Relaxed surfaces of SrNi2Ge (P63/mmc)

Miller indices refer to the conventional cell with roughly a = 4.1 Å, c = 10.5 Å. A slab's termination, or an adsorbate's site, needn't be the most stable one. Unless it was free, the lattice is the bulk crystal's, which may come from another functional.

A (10-10) slab (6 Ge, 12 Ni and 6 Sr atoms), relaxed in r2SCAN:
24
Lattice="4.0958 0 0 0 10.4772 0 0 0 26.0412" pbc="T T F"
Ge 0 5.057 7.959
Sr 2.048 2.579 8.671
Ni 2.048 5.442 8.965
Ni 2.048 10.199 9.033
Sr 0 7.857 9.681
Ni 0 0.329 10.011
Ni 0 4.887 10.251
Ge 2.048 0.023 11.247
Ge 2.048 5.296 11.316
Ni 0 10.183 12.379
Sr 0 2.689 12.462
Ni 0 5.707 12.511
Ni 2.048 0.468 13.531
Sr 2.048 7.927 13.579
Ni 2.048 4.945 13.662
Ge 0 0.057 14.725
Ge 0 5.261 14.794
Ni 2.048 10.126 15.79
Ni 2.048 5.567 16.03
Sr 2.048 2.618 16.36
Ni 0 4.96 17.008
Ni 0 0.203 17.077
Sr 0 7.818 17.37
Ge 2.048 10.296 18.082

A (10-10) slab with N added as an adsorbate (12 Ge, 1 N, 24 Ni and 12 Sr atoms), relaxed in r2SCAN with the first 24 atoms held:
49
Lattice="8.1916 0 0 0 10.4772 0 0 0 26.0412" pbc="T T F"
Ge 0 5.057 6.709
Ge 4.096 5.057 6.709
Sr 2.048 2.579 7.421
Sr 6.144 2.579 7.421
Ni 2.048 5.442 7.715
Ni 6.144 5.442 7.715
Ni 2.048 10.199 7.783
Ni 6.144 10.199 7.783
Sr 0 7.857 8.431
Sr 4.096 7.857 8.431
Ni 0 0.329 8.761
Ni 4.096 0.329 8.761
Ni 0 4.887 9.001
Ni 4.096 4.887 9.001
Ge 2.048 0.023 9.997
Ge 6.144 0.023 9.997
Ge 2.048 5.296 10.066
Ge 6.144 5.296 10.066
Ni 0 10.183 11.129
Ni 4.096 10.183 11.129
Sr 0 2.689 11.212
Sr 4.096 2.689 11.212
Ni 0 5.707 11.261
Ni 4.096 5.707 11.261
Ni 2.048 0.486 12.279
Ni 6.144 0.459 12.276
Sr 2.048 7.947 12.317
Ni 2.048 4.926 12.358
Ni 6.144 4.948 12.403
Sr 6.144 7.922 12.398
Ge 0.001 0.077 13.479
Ge 4.095 0.077 13.479
Ge 4.144 5.299 13.578
Ge 8.144 5.299 13.578
Ni 2.048 5.742 14.538
Ni 2.048 10.117 14.527
Ni 6.144 10.14 14.535
Ni 6.144 5.393 14.872
Sr 2.048 2.573 15.217
Sr 6.144 2.595 15.406
Ni 4.097 0.083 15.836
Ni 8.19 0.083 15.836
Ni 0.278 4.898 15.829
Ni 3.818 4.898 15.829
N 2.048 5.167 16.242
Sr 0.021 7.674 16.269
Sr 4.074 7.674 16.269
Ge 2.048 10.146 16.826
Ge 6.144 10.101 16.831

A (10-10) slab with O added as an adsorbate (12 Ge, 24 Ni, 1 O and 12 Sr atoms), relaxed in r2SCAN with the first 24 atoms held:
49
Lattice="8.1916 0 0 0 10.4772 0 0 0 26.0412" pbc="T T F"
Ge 0 5.057 6.709
Ge 4.096 5.057 6.709
Sr 2.048 2.579 7.421
Sr 6.144 2.579 7.421
Ni 2.048 5.442 7.715
Ni 6.144 5.442 7.715
Ni 2.048 10.199 7.783
Ni 6.144 10.199 7.783
Sr 0 7.857 8.431
Sr 4.096 7.857 8.431
Ni 0 0.329 8.761
Ni 4.096 0.329 8.761
Ni 0 4.887 9.001
Ni 4.096 4.887 9.001
Ge 2.048 0.023 9.997
Ge 6.144 0.023 9.997
Ge 2.048 5.296 10.066
Ge 6.144 5.296 10.066
Ni 0 10.183 11.129
Ni 4.096 10.183 11.129
Sr 0 2.689 11.212
Sr 4.096 2.689 11.212
Ni 0 5.707 11.261
Ni 4.096 5.707 11.261
Ni 2.048 0.5 12.269
Ni 6.144 0.482 12.258
Ni 2.048 4.962 12.401
Ni 6.144 4.96 12.408
Sr 2.048 7.945 12.398
Sr 6.144 7.945 12.437
Ge 0.001 0.098 13.466
Ge 4.095 0.098 13.466
Ge 4.098 5.263 13.547
Ge 8.189 5.263 13.547
Ni 2.048 10.183 14.512
Ni 6.144 10.214 14.533
Ni 2.048 5.495 14.77
Ni 6.144 5.545 14.785
Sr 6.143 2.633 15.114
Sr 2.047 2.57 15.216
Ni 4.104 0.163 15.823
Ni 8.183 0.162 15.824
Ni 4.098 4.921 15.751
Ni 8.189 4.922 15.751
Sr 0.098 7.756 16.478
Sr 3.996 7.756 16.477
Ge 2.048 10.241 16.835
Ge 6.143 10.27 16.821
O 2.047 8.547 17.497

A (10-10) slab with O added as an adsorbate (12 Ge, 24 Ni, 1 O and 12 Sr atoms), relaxed in r2SCAN with the first 24 atoms held:
49
Lattice="8.1916 0 0 0 10.4772 0 0 0 26.0412" pbc="T T F"
Ge 0 5.057 6.709
Ge 4.096 5.057 6.709
Sr 2.048 2.579 7.421
Sr 6.144 2.579 7.421
Ni 2.048 5.442 7.715
Ni 6.144 5.442 7.715
Ni 2.048 10.199 7.783
Ni 6.144 10.199 7.783
Sr 0 7.857 8.431
Sr 4.096 7.857 8.431
Ni 0 0.329 8.761
Ni 4.096 0.329 8.761
Ni 0 4.887 9.001
Ni 4.096 4.887 9.001
Ge 2.048 0.023 9.997
Ge 6.144 0.023 9.997
Ge 2.048 5.296 10.066
Ge 6.144 5.296 10.066
Ni 0 10.183 11.129
Ni 4.096 10.183 11.129
Sr 0 2.689 11.212
Sr 4.096 2.689 11.212
Ni 0 5.707 11.261
Ni 4.096 5.707 11.261
Ni 2.071 0.476 12.276
Ni 6.169 0.464 12.273
Ni 2.014 4.927 12.43
Ni 6.115 4.948 12.401
Sr 2.062 7.928 12.368
Sr 6.156 7.929 12.432
Ge 0.05 0.074 13.486
Ge 4.147 0.079 13.484
Ge 4.048 5.182 13.533
Ge 8.131 5.254 13.531
Ni 2.121 10.227 14.56
Ni 6.208 10.225 14.564
Ni 1.876 5.72 14.742
Ni 6.018 5.598 14.778
Sr 2.001 2.753 15.042
Sr 6.077 2.729 15.163
Ni 0.086 0.273 15.83
Ni 4.185 0.336 15.833
Ni 7.98 5.039 15.757
Ni 3.901 5.284 15.773
O 2.452 6.441 16.37
Sr 0.409 7.804 16.437
Sr 4.268 7.989 16.376
Ge 2.145 0.049 16.844
Ge 6.262 10.419 16.852

A (10-10) slab (12 Ge, 24 Ni and 12 Sr atoms), relaxed in r2SCAN with the first 24 atoms held:
48
Lattice="8.1916 0 0 0 10.4772 0 0 0 26.0412" pbc="T T F"
Ge 0 5.057 6.709
Ge 4.096 5.057 6.709
Sr 2.048 2.579 7.421
Sr 6.144 2.579 7.421
Ni 2.048 5.442 7.715
Ni 6.144 5.442 7.715
Ni 2.048 10.199 7.783
Ni 6.144 10.199 7.783
Sr 0 7.857 8.431
Sr 4.096 7.857 8.431
Ni 0 0.329 8.761
Ni 4.096 0.329 8.761
Ni 0 4.887 9.001
Ni 4.096 4.887 9.001
Ge 2.048 0.023 9.997
Ge 6.144 0.023 9.997
Ge 2.048 5.296 10.066
Ge 6.144 5.296 10.066
Ni 0 10.183 11.129
Ni 4.096 10.183 11.129
Sr 0 2.689 11.212
Sr 4.096 2.689 11.212
Ni 0 5.707 11.261
Ni 4.096 5.707 11.261
Ni 2.048 0.473 12.278
Ni 6.144 0.473 12.277
Sr 2.048 7.933 12.337
Sr 6.144 7.933 12.338
Ni 2.048 4.949 12.41
Ni 6.144 4.948 12.41
Ge 0 0.073 13.476
Ge 4.096 0.072 13.476
Ge 0 5.262 13.548
Ge 4.096 5.262 13.548
Ni 2.048 10.139 14.539
Ni 6.144 10.139 14.539
Ni 2.048 5.568 14.777
Ni 6.144 5.569 14.776
Sr 2.047 2.62 15.13
Sr 6.143 2.621 15.124
Ni 0 0.206 15.831
Ni 4.095 0.207 15.83
Ni 0 4.957 15.762
Ni 4.096 4.956 15.762
Sr 0 7.818 16.14
Sr 4.095 7.818 16.139
Ge 2.048 10.276 16.833
Ge 6.143 10.278 16.832
